Relaxed structures from a DFT study of the reaction Si-C + H2 → Si-H + H-C of one molecule with one Si-C bond in hydrogenated amorphous silicon carbide (SiC:H) with 42% H (modelled as Si40C44H60)

They can include metastable forms, forms that only their symmetry keeps from distorting, and reference structures, such as a clean host or a free molecule. Many lattices were held, and may come from another functional. Learned potentials proposed many of the starting structures, and made any amorphous part.

A cell of the film with the gas or its products, at a minimum along the reaction's path (44 C, 62 H and 40 Si atoms), relaxed in r2SCAN+rVV10:
146
Lattice="11.5108 0.0147 0.3365 0.017 11.3964 0.351 0.337 0.3487 11.2962" pbc="T T T"
C 2.922 0.854 0.233
H 0.747 6.501 0.316
H 7.437 1.227 0.387
Si 1.153 1.532 0.402
H 3.014 4.397 0.428
C 3.984 3.888 0.454
H 6.659 8.107 0.579
H 8.988 6.216 0.716
C 8.086 0.503 0.931
C 11.18 0.423 0.975
Si 10.399 8.084 0.998
H 5.46 10.214 1.113
Si 9.632 1.541 1.214
H 6.633 5.446 1.294
H 4.289 3.78 1.499
C 9.447 6.596 1.646
Si 1.846 9.018 1.612
Si 3.649 0.134 1.863
H 10.196 5.832 1.906
C 1.091 2.575 1.97
H 1.823 3.393 2.022
H 0.103 3.033 2.104
C 5.345 10.591 2.136
H 7.587 4.284 2.209
H 2.047 5.828 2.187
Si 6.84 0.165 2.337
C 6.972 5.19 2.306
H 4.888 6.759 2.308
C 11.447 9.045 2.295
H 6.884 8.631 2.359
H 6.376 1.564 2.617
H 9.668 2.056 2.617
Si 2.492 7.167 2.654
Si 11.128 10.768 2.81
H 6.094 4.924 2.896
C 2.866 9.973 2.874
Si 8.107 6.54 2.951
H 8.448 8.845 3.039
H 3.809 2.361 3.091
C 4.324 7.268 3.102
C 7.499 8.292 3.198
Si 4.518 9.195 3.201
C 3.406 1.354 3.256
H 9.738 10.834 3.316
Si 1.545 1.522 3.524
H 10.7 6.967 3.717
H 11.044 4.844 3.772
Si 11.293 8.26 4.009
C 0.713 11.201 4.008
H 3.909 0.95 4.145
H 3.928 4.85 4.095
H 1.685 5.149 4.133
C 1.509 7.873 4.166
C 7.376 10.932 4.401
Si 1.964 9.771 4.475
H 8.433 11.162 4.533
H 0.51 3.396 4.585
C 8.797 6.211 4.641
H 6.81 0.201 4.735
Si 4.399 6.153 4.675
H 9.223 7.207 4.794
Si 6.91 9.14 4.778
H 8.45 3.478 4.862
H 9.816 0.393 5.031
C 1.195 2.659 5.019
H 6.243 4.633 5.014
Si 10.219 5.112 4.983
C 5.074 9.287 4.973
Si 1.51 6.248 5.098
H 2.137 3.211 5.155
H 9.928 2.589 5.255
H 4.745 8.315 5.377
C 9.367 3.503 5.466
C 5.955 5.536 5.574
C 10.599 9.1 5.65
Si 11.04 11.01 5.72
H 4.552 0.357 5.843
Si 7.598 6.319 6.026
C 3.092 6.554 6.031
C 11.376 5.943 6.289
C 7.497 8.19 6.325
C 2.557 9.831 6.406
Si 4.428 10.282 6.399
H 5.504 5.154 6.503
H 8.294 11.446 6.514
Si 0.582 2.141 6.735
H 3.333 5.82 6.814
Si 9.051 9.067 6.826
Si 11.348 7.778 6.913
C 11.562 0.333 7.027
Si 2.278 8.032 6.955
Si 9.08 3.694 7.285
C 8.508 10.837 7.394
H 1.677 4.643 7.603
C 8.274 5.417 7.59
H 5.359 7.13 7.637
Si 6.36 8.216 7.816
Si 1.565 10.801 7.839
H 3.806 0.472 7.85
H 6.457 1.033 7.914
H 8.128 2.705 7.868
Si 11.731 4.963 7.855
C 5.509 9.863 7.914
C 10.802 3.354 7.996
H 7.354 5.112 8.127
C 9.999 8.076 8.188
H 4.516 3.014 8.313
C 2.875 0.37 8.424
Si 6.937 11.021 8.427
Si 10.007 11.373 8.394
Si 2.199 2.118 8.512
Si 8.873 6.724 8.819
C 2.68 7.761 8.767
H 4.874 9.867 8.81
H 3.758 7.901 8.913
C 3.69 3.147 9.026
H 11.485 5.831 9.033
H 2.489 6.694 8.954
H 3.46 4.22 9.07
C 7.337 7.664 9.354
Si 10.451 9.419 9.432
C 0.692 10.068 9.398
C 9.984 0.893 9.646
Si 10.724 2.632 9.748
C 0.969 2.082 9.883
H 6.672 6.94 9.856
H 9.427 6.048 10.024
Si 1.742 8.712 10.081
C 7.312 10.673 10.211
Si 11.636 0.343 10.397
H 4.888 11.164 10.373
H 11.59 6.957 10.518
Si 3.434 11.27 10.534
H 5.688 2.131 10.68
Si 7.756 8.919 10.683
Si 4.282 2.637 10.775
H 6.461 11.066 10.768
C 0.569 7.56 10.949
C 9.565 9.396 11.118
Si 8.869 11.238 11.054
H 8.921 3.692 11.157
C 2.914 9.6 11.207
C 9.963 3.366 11.292
H 5.046 4.899 11.258
H 3.852 9.026 11.326
H 10.531 4.22 11.683

A cell of the film after the reaction (44 C, 62 H and 40 Si atoms), relaxed in r2SCAN+rVV10:
146
Lattice="11.5108 0.0147 0.3365 0.017 11.3964 0.351 0.337 0.3487 11.2962" pbc="T T T"
C 2.919 0.841 0.255
H 0.733 6.503 0.308
H 7.432 1.227 0.388
Si 1.151 1.522 0.429
H 10.191 3.867 0.421
H 3.004 4.391 0.437
C 3.972 3.879 0.488
H 6.65 8.113 0.558
H 9.08 6.16 0.7
C 8.073 0.498 0.934
C 11.173 0.418 0.992
Si 10.393 8.096 0.998
H 5.444 10.188 1.112
Si 9.622 1.534 1.229
H 6.428 5.789 1.169
H 4.254 3.777 1.539
C 9.482 6.592 1.632
Si 1.803 9.014 1.639
H 7.432 4.502 1.838
Si 3.64 0.108 1.879
C 1.09 2.574 1.995
H 1.815 3.398 2.035
H 10.249 5.875 1.961
H 0.099 3.023 2.132
C 6.854 5.4 2.101
C 5.331 10.556 2.139
H 1.977 5.815 2.183
Si 6.816 0.159 2.331
H 4.789 6.73 2.313
H 7.026 8.712 2.339
C 11.395 9.042 2.334
H 6.332 1.556 2.585
H 9.653 2.047 2.631
H 6.034 5.068 2.744
Si 2.415 7.151 2.668
Si 11.108 10.778 2.835
Si 8.1 6.579 2.878
C 2.845 9.954 2.897
H 3.828 2.338 3.085
C 4.252 7.249 3.116
H 8.554 8.887 3.113
C 7.593 8.343 3.202
Si 4.495 9.165 3.207
C 3.417 1.336 3.261
H 9.722 10.875 3.348
Si 1.561 1.526 3.545
H 11.093 4.96 3.743
H 10.278 7.146 3.929
C 0.705 11.219 4.023
H 3.895 4.836 4.125
Si 11.17 8.291 4.068
H 3.916 0.938 4.154
H 1.671 5.14 4.161
C 1.399 7.847 4.159
H 8.05 4.793 4.319
C 7.356 10.963 4.407
C 8.558 5.753 4.479
Si 1.92 9.764 4.484
H 8.407 11.223 4.542
H 6.766 0.217 4.734
H 0.714 3.483 4.651
Si 4.348 6.15 4.692
H 8.761 3.13 4.813
Si 6.935 9.156 4.762
Si 10.226 5.094 4.947
C 5.092 9.262 4.966
H 9.818 0.435 5.054
C 1.3 2.658 5.068
H 6.123 4.61 5.15
Si 1.461 6.247 5.109
H 2.297 3.095 5.236
H 10.288 2.558 5.439
H 4.79 8.287 5.383
C 9.586 3.392 5.482
C 5.893 5.575 5.628
C 10.603 9.169 5.7
Si 11.041 11.053 5.746
H 4.55 0.338 5.827
Si 7.606 6.297 5.965
C 3.042 6.561 6.035
C 11.317 5.967 6.288
C 7.549 8.17 6.275
C 2.55 9.823 6.402
Si 4.43 10.263 6.384
H 8.297 11.451 6.517
H 5.445 5.302 6.594
Si 0.62 2.165 6.773
H 3.281 5.823 6.815
Si 9.062 9.084 6.833
Si 11.338 7.804 6.926
C 11.572 0.368 7.049
Si 2.26 8.034 6.968
Si 9.134 3.673 7.265
C 8.506 10.847 7.402
C 8.301 5.399 7.535
H 1.668 4.685 7.565
H 5.364 7.148 7.604
H 8.161 2.684 7.81
Si 6.39 8.206 7.777
Si 1.567 10.808 7.847
H 3.818 0.462 7.87
H 6.44 1.037 7.916
Si 11.719 4.992 7.859
C 5.531 9.853 7.889
C 10.831 3.371 8.036
H 7.378 5.082 8.06
C 9.99 8.08 8.2
H 4.529 3.01 8.349
C 2.884 0.362 8.439
Si 6.934 11.028 8.423
Si 10.01 11.388 8.402
Si 2.215 2.115 8.546
Si 8.874 6.705 8.795
C 2.688 7.775 8.776
H 4.901 9.825 8.79
H 3.766 7.934 8.905
H 11.507 5.877 9.03
H 2.516 6.706 8.973
C 3.702 3.141 9.062
H 3.47 4.214 9.107
C 7.341 7.651 9.33
Si 10.449 9.426 9.433
C 0.69 10.072 9.402
C 9.985 0.9 9.659
Si 10.737 2.638 9.774
H 6.659 6.939 9.825
C 0.977 2.074 9.911
H 9.417 6.009 9.995
Si 1.74 8.718 10.087
C 7.309 10.671 10.203
Si 11.635 0.342 10.411
H 4.882 11.13 10.395
H 11.568 6.984 10.518
Si 3.43 11.258 10.554
H 5.69 2.12 10.726
Si 7.755 8.914 10.663
Si 4.283 2.627 10.812
H 6.454 11.051 10.765
C 0.565 7.574 10.948
C 9.558 9.4 11.114
Si 8.861 11.239 11.055
H 8.925 3.689 11.164
C 2.888 9.6 11.237
C 9.965 3.364 11.314
H 5.048 4.883 11.305
H 3.822 9.023 11.376

A cell of the film with the gas or its products, at a minimum along the reaction's path (44 C, 62 H and 40 Si atoms), relaxed in r2SCAN+rVV10:
146
Lattice="11.5108 0.0147 0.3365 0.017 11.3964 0.351 0.337 0.3487 11.2962" pbc="T T T"
C 2.845 0.814 0.305
H 7.382 1.274 0.4
H 0.64 6.572 0.36
Si 1.079 1.49 0.467
H 10.169 3.847 0.476
C 4.266 3.701 0.622
H 8.88 6.229 0.641
H 6.582 8.097 0.557
H 3.362 4.267 0.866
C 11.111 0.354 1.034
C 7.988 0.523 0.955
Si 10.299 8.117 0.998
H 5.319 10.177 1.13
Si 9.567 1.508 1.265
H 6.869 5.402 1.469
C 9.393 6.604 1.537
H 4.785 3.451 1.553
Si 1.646 8.952 1.733
H 10.148 5.843 1.789
Si 3.528 0.067 1.928
C 1.015 2.552 2.021
H 1.755 3.364 2.047
H 1.882 5.743 2.233
C 5.221 10.538 2.161
Si 6.695 0.186 2.32
H 4.676 6.72 2.308
H 6.666 8.481 2.409
H 6.176 1.576 2.532
H 11.543 3.036 2.482
H 7.74 4.3 2.518
C 7.136 5.218 2.519
C 11.195 8.939 2.472
H 9.606 2.017 2.668
Si 2.284 7.085 2.738
H 8.25 9.022 2.817
Si 10.993 10.719 2.9
Si 8.256 6.671 2.976
C 2.731 9.903 2.952
H 3.734 2.302 3.101
H 6.213 5.012 3.053
C 4.153 7.23 3.133
C 7.442 8.35 3.169
Si 4.397 9.147 3.236
C 3.321 1.305 3.299
H 9.612 10.9 3.399
Si 1.471 1.506 3.57
H 11.369 4.996 3.844
C 0.612 11.206 4.05
H 3.817 0.922 4.198
C 1.203 7.764 4.218
Si 10.845 8.128 4.242
H 4.083 4.829 4.327
H 1.857 5.112 4.327
C 7.266 11.045 4.397
C 9.352 6.678 4.496
Si 1.778 9.73 4.522
H 8.304 11.35 4.535
H 6.647 0.271 4.726
H 0.592 3.454 4.662
Si 4.483 6.219 4.722
H 8.52 3.746 4.789
Si 6.893 9.238 4.759
H 6.431 4.812 4.976
Si 10.429 5.277 4.971
C 5.045 9.293 4.975
H 9.76 0.468 5.109
C 1.204 2.65 5.082
H 9.981 2.795 5.054
H 2.193 3.114 5.217
Si 1.568 6.246 5.231
C 9.461 3.71 5.354
C 6.242 5.799 5.415
H 4.774 8.328 5.435
H 4.495 0.382 5.839
Si 7.95 6.61 5.849
C 10.564 9.199 5.808
Si 10.983 11.077 5.794
C 3.169 6.64 6.101
C 7.539 8.352 6.312
H 5.932 5.55 6.443
C 11.46 5.96 6.436
C 2.494 9.85 6.422
Si 4.374 10.306 6.385
H 8.243 11.513 6.556
Si 0.574 2.172 6.802
H 3.395 5.902 6.888
Si 9.047 9.187 6.934
Si 11.37 7.824 7.024
Si 2.301 8.078 7.042
C 11.524 0.386 7.091
Si 9.151 3.812 7.186
C 8.408 5.565 7.427
C 8.454 10.937 7.46
H 5.361 7.187 7.559
H 8.112 2.852 7.661
Si 0.231 4.963 7.654
H 1.687 4.674 7.806
H 7.4 5.269 7.775
Si 6.356 8.264 7.769
H 3.775 0.446 7.946
C 5.473 9.899 7.896
Si 1.511 10.82 7.882
H 6.364 1.09 7.964
C 10.788 3.379 8.039
C 9.981 8.114 8.265
H 4.474 3.045 8.437
Si 9.959 11.436 8.447
C 2.831 0.348 8.498
Si 6.863 11.082 8.454
Si 2.168 2.107 8.601
Si 8.85 6.756 8.814
H 4.838 9.871 8.792
C 2.696 7.825 8.851
H 2.535 6.752 9.037
H 3.763 8.005 9.032
C 3.647 3.133 9.156
H 3.401 4.198 9.245
H 11.424 5.83 9.16
C 7.299 7.691 9.32
C 0.629 10.095 9.436
Si 10.394 9.469 9.475
C 9.917 0.922 9.705
Si 10.668 2.643 9.798
H 6.613 6.972 9.799
C 0.905 2.064 9.948
H 9.318 5.991 10.003
Si 1.668 8.737 10.125
C 7.223 10.7 10.232
Si 11.565 0.34 10.447
H 4.779 11 10.472
H 5.621 1.902 10.648
H 1.512 4.503 10.604
H 11.487 6.99 10.558
Si 3.337 11.219 10.624
Si 7.681 8.941 10.674
H 6.37 11.077 10.796
Si 4.283 2.538 10.859
H 1.666 5.109 11.012
C 0.483 7.61 10.96
C 9.477 9.444 11.137
Si 8.775 11.266 11.081
H 8.889 3.7 11.248
H 5.263 4.715 11.345
C 2.746 9.591 11.34
C 9.927 3.359 11.363
H 3.677 9.015 11.505

A cell of the film with the gas or its products, at a minimum along the reaction's path (44 C, 62 H and 40 Si atoms), relaxed in r2SCAN+rVV10:
146
Lattice="11.5108 0.0147 0.3365 0.017 11.3964 0.351 0.337 0.3487 11.2962" pbc="T T T"
C 2.895 0.761 0.281
H 7.401 1.343 0.427
Si 1.138 1.468 0.444
H 10.241 3.836 0.444
H 6.561 8.235 0.502
C 4.21 3.705 0.576
H 8.9 6.423 0.604
H 0.459 6.83 0.582
H 3.276 4.265 0.7
C 8.014 0.546 0.902
C 11.16 0.354 1.022
H 5.336 10.092 1.072
Si 9.612 1.502 1.236
Si 9.706 8.607 1.429
C 9.388 6.787 1.515
H 4.642 3.523 1.565
H 7.017 5.022 1.59
H 10.291 6.187 1.659
Si 1.642 8.914 1.704
C 1.092 2.532 2.002
H 1.824 3.351 2.026
H 0.105 2.992 2.136
C 5.263 10.441 2.109
H 1.767 5.712 2.211
Si 3.6 11.401 2.249
H 8.33 4.112 2.32
H 4.57 6.604 2.284
H 6.956 8.397 2.323
H 8.742 9.308 2.318
C 7.537 4.837 2.542
C 11.241 8.991 2.471
H 6.231 1.427 2.599
H 9.644 2.026 2.633
Si 6.78 11.462 2.618
Si 2.223 7.032 2.724
C 2.758 9.854 2.913
Si 11.094 10.771 2.927
H 3.836 2.248 3.037
Si 8.335 6.489 2.992
C 4.076 7.125 3.122
H 6.821 4.356 3.208
C 7.055 7.826 3.249
Si 4.405 9.058 3.191
C 3.405 1.264 3.258
H 6.151 7.23 3.308
H 9.735 11.001 3.431
Si 1.567 1.497 3.561
H 11.4 4.937 3.856
C 0.704 11.213 4.063
H 3.913 0.889 4.153
C 1.204 7.75 4.21
Si 10.863 8.132 4.246
H 1.871 5.109 4.293
C 7.386 10.794 4.27
H 4.079 4.729 4.365
H 8.438 11.03 4.413
C 9.406 6.642 4.507
Si 1.827 9.71 4.499
H 0.649 3.425 4.643
Si 4.464 6.132 4.724
Si 6.889 9.042 4.69
H 8.554 3.72 4.807
H 6.437 4.759 4.947
C 5.05 9.225 4.936
Si 10.475 5.242 4.987
H 6.835 11.412 4.999
H 9.839 0.477 5.092
C 1.282 2.639 5.067
H 10.014 2.769 5.072
H 2.257 3.13 5.21
Si 1.581 6.228 5.215
C 9.494 3.684 5.373
C 6.249 5.734 5.411
H 4.737 8.277 5.406
H 4.531 0.352 5.762
C 10.6 9.195 5.804
Si 11.05 11.071 5.787
Si 7.976 6.549 5.855
C 3.178 6.594 6.087
C 7.574 8.295 6.289
Si 4.408 10.278 6.322
H 5.938 5.447 6.431
C 11.497 5.938 6.442
C 2.533 9.822 6.382
H 8.343 11.49 6.484
Si 0.646 2.151 6.783
H 3.378 5.861 6.884
Si 9.072 9.165 6.903
Si 11.401 7.806 7.022
Si 2.35 8.059 7.005
C 11.594 0.361 7.086
Si 9.203 3.784 7.205
C 8.434 5.53 7.449
C 8.511 10.927 7.407
H 5.384 7.179 7.525
H 8.184 2.815 7.706
Si 0.262 4.961 7.667
Si 6.381 8.255 7.728
H 6.388 1.114 7.779
H 7.428 5.22 7.793
C 5.523 9.906 7.821
H 3.815 0.375 7.929
H 1.719 4.728 7.892
Si 1.554 10.762 7.872
C 10.863 3.359 8.018
C 9.998 8.097 8.252
Si 6.896 11.116 8.339
H 4.531 3.032 8.421
Si 10.02 11.412 8.413
C 2.871 0.295 8.483
Si 2.229 2.061 8.579
H 4.908 9.923 8.73
Si 8.857 6.756 8.819
C 2.868 7.897 8.78
H 3.882 8.292 8.883
H 2.939 6.823 8.995
C 3.7 3.089 9.138
H 11.354 5.811 9.146
H 3.424 4.147 9.239
C 7.308 7.724 9.298
C 0.671 10 9.443
Si 10.43 9.443 9.466
C 9.984 0.927 9.656
Si 10.749 2.631 9.768
H 6.613 7.031 9.803
C 0.97 2.03 9.925
H 9.297 6.013 10.033
Si 1.758 8.632 10.086
C 7.212 10.801 10.133
H 4.795 10.89 10.456
H 1.47 6.234 10.568
Si 7.656 9.038 10.6
Si 3.362 11.154 10.608
H 5.68 1.904 10.672
H 11.393 6.987 10.73
H 6.355 11.191 10.681
Si 4.319 2.5 10.846
C 0.884 7.133 10.795
Si 11.627 11.701 10.792
Si 8.766 11.351 10.986
C 9.448 9.546 11.061
H 8.964 3.7 11.193
C 9.997 3.35 11.325
H 5.244 4.7 11.322
C 2.766 9.525 11.327
H 3.705 8.971 11.527

A cell of the film after the reaction (44 C, 62 H and 40 Si atoms), relaxed in r2SCAN+rVV10:
146
Lattice="11.5108 0.0147 0.3365 0.017 11.3964 0.351 0.337 0.3487 11.2962" pbc="T T T"
C 2.898 0.761 0.28
H 7.404 1.341 0.426
Si 1.141 1.469 0.444
H 10.24 3.837 0.446
H 6.566 8.232 0.504
C 4.203 3.712 0.574
H 8.908 6.424 0.602
H 0.433 6.856 0.583
H 3.269 4.274 0.685
C 8.018 0.545 0.903
C 11.163 0.354 1.022
H 5.34 10.09 1.074
Si 9.615 1.503 1.236
Si 9.711 8.604 1.428
H 7.091 5.006 1.534
C 9.392 6.785 1.517
H 4.624 3.535 1.568
H 10.293 6.183 1.665
Si 1.647 8.915 1.703
C 1.095 2.531 2.002
H 1.829 3.349 2.026
H 0.11 2.994 2.136
C 5.266 10.442 2.11
H 1.767 5.713 2.209
Si 3.603 11.401 2.249
H 4.571 6.604 2.283
H 6.956 8.405 2.325
H 8.746 9.306 2.315
H 8.29 4.075 2.417
C 7.517 4.845 2.535
C 11.243 8.992 2.469
H 6.233 1.428 2.599
H 9.649 2.026 2.633
Si 6.783 11.463 2.619
Si 2.224 7.032 2.722
C 2.76 9.855 2.912
Si 11.094 10.771 2.926
H 3.84 2.247 3.041
Si 8.33 6.49 2.988
C 4.077 7.125 3.121
H 6.722 4.43 3.155
C 7.055 7.831 3.249
Si 4.407 9.059 3.192
C 3.407 1.263 3.26
H 6.149 7.238 3.304
H 9.735 11.002 3.429
Si 1.569 1.496 3.561
H 11.396 4.934 3.854
C 0.705 11.212 4.062
H 3.914 0.885 4.154
C 1.206 7.75 4.208
Si 10.864 8.131 4.245
H 1.87 5.109 4.289
C 7.386 10.797 4.272
H 4.081 4.727 4.362
H 8.437 11.033 4.419
C 9.4 6.637 4.505
Si 1.828 9.709 4.498
H 0.648 3.423 4.643
Si 4.465 6.13 4.722
Si 6.889 9.044 4.692
H 8.549 3.718 4.813
C 5.05 9.225 4.937
H 6.439 4.755 4.953
Si 10.472 5.239 4.986
H 6.832 11.414 5
H 9.839 0.476 5.091
C 1.282 2.638 5.067
H 10.009 2.765 5.074
H 2.257 3.129 5.21
Si 1.581 6.227 5.213
C 9.491 3.681 5.376
C 6.248 5.731 5.413
H 4.739 8.276 5.405
H 4.53 0.35 5.765
C 10.599 9.194 5.803
Si 11.051 11.07 5.787
Si 7.975 6.547 5.856
C 3.179 6.592 6.085
C 7.575 8.295 6.29
Si 4.408 10.277 6.324
H 5.936 5.449 6.433
C 11.496 5.937 6.439
C 2.533 9.82 6.384
H 8.341 11.49 6.485
Si 0.646 2.15 6.783
H 3.377 5.858 6.882
Si 9.072 9.164 6.904
Si 11.401 7.804 7.02
Si 2.35 8.056 7.004
C 11.595 0.361 7.086
Si 9.203 3.783 7.208
C 8.51 10.927 7.407
C 8.434 5.529 7.451
H 5.384 7.179 7.526
H 8.185 2.815 7.711
Si 0.264 4.96 7.664
Si 6.381 8.254 7.729
H 6.388 1.112 7.782
H 7.429 5.22 7.796
C 5.523 9.904 7.823
H 3.816 0.376 7.927
H 1.721 4.726 7.886
Si 1.555 10.762 7.872
C 10.864 3.359 8.018
C 9.999 8.096 8.252
Si 6.896 11.115 8.342
H 4.535 3.024 8.419
Si 10.021 11.411 8.414
C 2.872 0.295 8.482
Si 2.231 2.061 8.578
H 4.907 9.919 8.731
Si 8.858 6.756 8.82
C 2.864 7.888 8.78
H 3.882 8.271 8.885
H 2.922 6.813 8.995
C 3.704 3.087 9.135
H 11.357 5.811 9.144
H 3.432 4.147 9.231
C 7.31 7.723 9.299
C 0.673 10.001 9.443
Si 10.432 9.444 9.464
C 9.986 0.927 9.656
Si 10.751 2.631 9.769
H 6.615 7.03 9.803
C 0.973 2.031 9.925
H 9.3 6.013 10.033
Si 1.759 8.633 10.086
C 7.215 10.799 10.135
H 4.799 10.896 10.454
H 1.477 6.24 10.599
Si 7.659 9.036 10.601
Si 3.365 11.156 10.606
H 5.683 1.911 10.677
H 11.399 6.984 10.718
H 6.359 11.189 10.684
Si 4.32 2.503 10.846
C 0.882 7.139 10.8
Si 11.63 11.702 10.791
Si 8.77 11.349 10.987
C 9.452 9.544 11.06
H 8.964 3.697 11.195
C 9.998 3.35 11.326
H 5.244 4.703 11.323
C 2.772 9.526 11.325
H 3.709 8.97 11.524

A cell of the film after the gas was taken out (44 C, 60 H and 40 Si atoms), relaxed in r2SCAN+rVV10:
144
Lattice="11.5108 0.0147 0.3365 0.017 11.3964 0.351 0.337 0.3487 11.2962" pbc="T T T"
C 2.844 0.818 0.308
H 0.642 6.51 0.311
H 7.383 1.265 0.395
Si 1.076 1.493 0.468
H 10.171 3.845 0.474
C 4.183 3.745 0.617
H 8.889 6.221 0.642
H 6.592 8.084 0.558
H 3.254 4.296 0.804
C 11.112 0.354 1.037
C 7.99 0.517 0.954
Si 10.313 8.104 0.998
H 5.321 10.178 1.131
Si 9.566 1.506 1.265
H 6.872 5.401 1.466
C 9.4 6.596 1.538
H 4.663 3.534 1.577
Si 1.652 8.95 1.732
H 10.151 5.832 1.795
Si 3.529 0.068 1.929
C 1.011 2.555 2.022
H 1.746 3.372 2.055
H 1.886 5.741 2.239
C 5.223 10.539 2.162
Si 6.698 0.186 2.32
H 4.68 6.721 2.307
H 6.671 8.481 2.408
H 6.18 1.577 2.53
H 11.535 3.031 2.488
H 7.741 4.298 2.516
C 7.138 5.218 2.516
C 11.203 8.935 2.469
H 9.602 2.015 2.668
Si 2.289 7.084 2.738
H 8.255 9.022 2.816
Si 10.996 10.715 2.9
H 6.214 5.012 3.05
Si 8.26 6.67 2.975
C 2.734 9.903 2.952
H 3.736 2.301 3.107
C 4.158 7.23 3.133
C 7.447 8.35 3.168
Si 4.401 9.148 3.237
C 3.321 1.305 3.301
H 9.615 10.891 3.4
Si 1.471 1.505 3.571
H 11.375 4.995 3.847
C 0.615 11.204 4.05
H 3.815 0.919 4.2
C 1.208 7.761 4.218
Si 10.85 8.125 4.241
H 4.087 4.829 4.325
H 1.86 5.108 4.331
C 7.269 11.045 4.396
C 9.356 6.676 4.494
Si 1.782 9.728 4.523
H 8.307 11.351 4.535
H 6.65 0.27 4.726
H 0.594 3.452 4.665
Si 4.488 6.219 4.72
H 8.524 3.745 4.787
Si 6.898 9.237 4.759
H 6.435 4.812 4.972
Si 10.433 5.275 4.972
C 5.05 9.292 4.976
H 9.763 0.465 5.111
C 1.204 2.647 5.084
H 9.984 2.793 5.052
H 2.194 3.109 5.221
Si 1.573 6.244 5.232
C 9.465 3.708 5.352
C 6.247 5.798 5.412
H 4.779 8.327 5.435
H 4.501 0.381 5.841
Si 7.954 6.609 5.847
C 10.568 9.196 5.807
Si 10.987 11.073 5.795
C 3.175 6.639 6.1
C 7.544 8.35 6.312
H 5.937 5.549 6.441
C 11.463 5.959 6.438
C 2.499 9.849 6.423
Si 4.38 10.305 6.387
H 8.246 11.51 6.559
Si 0.573 2.168 6.803
H 3.403 5.902 6.887
Si 9.052 9.183 6.934
Si 11.376 7.822 7.024
Si 2.307 8.077 7.041
C 11.528 0.381 7.093
Si 9.154 3.809 7.184
C 8.411 5.562 7.424
C 8.458 10.933 7.462
Si 0.242 4.952 7.648
H 5.367 7.184 7.558
H 8.114 2.85 7.659
H 1.698 4.65 7.769
H 7.403 5.268 7.772
Si 6.362 8.261 7.769
H 3.778 0.452 7.947
C 5.478 9.896 7.898
Si 1.516 10.817 7.884
H 6.37 1.086 7.974
C 10.788 3.375 8.039
C 9.987 8.11 8.264
Si 9.963 11.431 8.449
C 2.834 0.351 8.5
H 4.447 3.133 8.454
Si 6.868 11.076 8.459
Si 2.162 2.107 8.603
Si 8.856 6.751 8.811
C 2.707 7.823 8.85
H 4.842 9.867 8.794
H 2.548 6.75 9.035
H 3.774 8.005 9.027
C 3.615 3.157 9.173
H 11.466 5.81 9.17
H 3.312 4.206 9.29
C 7.305 7.684 9.32
C 0.636 10.089 9.438
Si 10.401 9.464 9.475
C 9.92 0.917 9.706
Si 10.669 2.641 9.799
H 6.619 6.964 9.797
C 0.903 2.066 9.95
H 9.332 5.984 9.996
Si 1.679 8.731 10.126
C 7.23 10.69 10.235
Si 11.568 0.339 10.451
H 11.476 7.015 10.524
H 4.785 11.017 10.474
Si 3.341 11.224 10.625
H 5.615 1.954 10.666
Si 7.691 8.931 10.675
H 6.377 11.065 10.801
Si 4.261 2.56 10.868
C 0.493 7.592 10.948
C 9.487 9.434 11.138
Si 8.782 11.258 11.083
H 8.887 3.699 11.249
C 2.755 9.591 11.339
C 9.926 3.357 11.363
H 5.187 4.761 11.351
H 3.687 9.018 11.507
